Relaxed surfaces of RbSbTeSe (R3m)

Miller indices refer to the conventional cell with roughly a = 4.4 Å, c = 24.2 Å. A slab's termination, or an adsorbate's site, needn't be the most stable one. Unless it was free, the lattice is the bulk crystal's, which may come from another functional.

A (10-14) slab (5 Rb, 5 Sb, 5 Se and 5 Te atoms), relaxed in r2SCAN+rVV10 with the first 4 atoms held:
20
Lattice="4.3359 0 0 0 9.6346 0 0 0 29.157" pbc="T T F"
Se 0 0.636 14.366
Rb 2.168 7.673 14.481
Sb 2.168 2.596 14.639
Te 0 4.755 14.791
Rb 2.168 3.736 7.844
Se 0 6.358 8.117
Te 0 0.881 8.411
Sb 2.168 8.176 8.43
Se 2.168 8.257 11.049
Sb 0 0.75 11.318
Rb 0 5.67 11.325
Te 2.168 2.796 11.565
Se 2.168 2.521 17.658
Rb 0 9.584 17.731
Sb 0 4.398 17.974
Te 2.168 6.646 17.981
Se 0 4.488 20.671
Sb 2.168 6.633 20.815
Rb 2.168 1.974 21.166
Te 0 8.642 21.208

A (10-11) slab (8 Rb, 8 Sb, 8 Se and 8 Te atoms), relaxed in r2SCAN+rVV10 with the first 14 atoms held:
32
Lattice="8.6038 0 0 2.1851 8.392 0 0 0 30.7493" pbc="T T F"
Te 6.418 0.569 12.634
Te 7.51 4.765 12.634
Rb 1.082 1.959 13.473
Rb 2.174 6.155 13.473
Se 3.99 3.442 14.368
Se 5.082 7.638 14.368
Sb 5.092 0.914 15.375
Sb 6.185 5.11 15.375
Te 7.51 2.525 16.347
Te 8.603 6.721 16.347
Rb 2.174 3.914 17.185
Rb 3.267 8.11 17.185
Se 3.99 1.201 18.08
Se 5.082 5.397 18.08
Sb 5.411 5.35 8.397
Te 6.251 2.745 8.874
Te 7.527 7.073 9.002
Rb 0.099 0.083 9.388
Rb 9.572 4.15 9.565
Se 3.94 5.708 10.517
Se 2.838 1.511 10.783
Sb 4.926 2.948 11.631
Sb 6.281 7.36 11.748
Sb 7.266 7.021 19.027
Sb 6.289 2.997 19.065
Te 7.502 0.266 20.039
Te 8.631 4.526 20.027
Rb 2.084 1.77 20.999
Rb 3.275 5.833 21.207
Se 6.135 7.507 21.701
Se 5.065 3.059 21.757
Sb 5.811 0.712 22.359
